Relaxed structures from a DFT study of the antiphase boundary on (1 1 0) with displacement vector 1/2[1 -1 0] in L12 Al3Lu

They can include metastable forms and reference structures, such as a clean host or a free molecule. Learned potentials proposed many of the starting structures, and made any amorphous part.

The faulted cell (39 Al and 13 Lu atoms), relaxed in r2SCAN:
52
Lattice="4.1599 0 0.0004 0 5.883 -0.0011 0.0034 -2.9489 38.6452" pbc="T T T"
Lu 0 0 0
Al 0 2.941 0
Al 2.08 1.469 1.476
Al 2.08 4.412 1.475
Al 0.001 -0.002 2.946
Lu 0.001 2.94 2.945
Al 2.08 1.469 4.426
Al 2.081 4.409 4.426
Lu 0.001 -0.004 5.919
Al 0.002 2.938 5.889
Al 2.081 1.462 7.387
Al 2.081 4.413 7.387
Lu 0.001 2.938 8.781
Al 0.002 -0.003 8.925
Al 2.083 1.417 10.396
Al 2.081 4.459 10.397
Al 0.002 -0.005 11.868
Lu 0.002 2.937 12.011
Al 2.083 1.462 13.406
Al 2.083 4.411 13.406
Lu 0.003 -0.006 14.872
Al 0.003 2.936 14.905
Al 2.083 1.463 16.369
Al 2.083 4.407 16.369
Al 0.003 -0.007 17.846
Lu 0.003 2.935 17.852
Al 2.083 1.463 19.322
Al 2.083 4.405 19.321
Lu 0.004 -0.008 20.792
Al 0.004 2.933 20.798
Al 2.084 -1.481 22.276
Al 2.084 1.463 22.276
Al 0.004 -0.009 23.739
Lu 0.004 2.932 23.772
Al 2.084 -1.485 25.238
Al 2.084 1.464 25.238
Lu 0.004 -0.01 26.633
Al 0.005 2.931 26.776
Al 2.086 -1.533 28.248
Al 2.084 1.51 28.249
Al 0.005 2.93 29.719
Lu 0.006 -0.011 29.863
Al 2.086 -1.486 31.258
Al 2.085 1.464 31.258
Lu 0.006 2.93 32.725
Al 0.005 -0.012 32.755
Al 2.086 -1.482 34.219
Al 2.086 1.458 34.219
Lu 0.006 -0.013 35.7
Al 0.006 2.929 35.698
Al 2.087 -1.485 37.17
Al 2.086 1.458 37.169
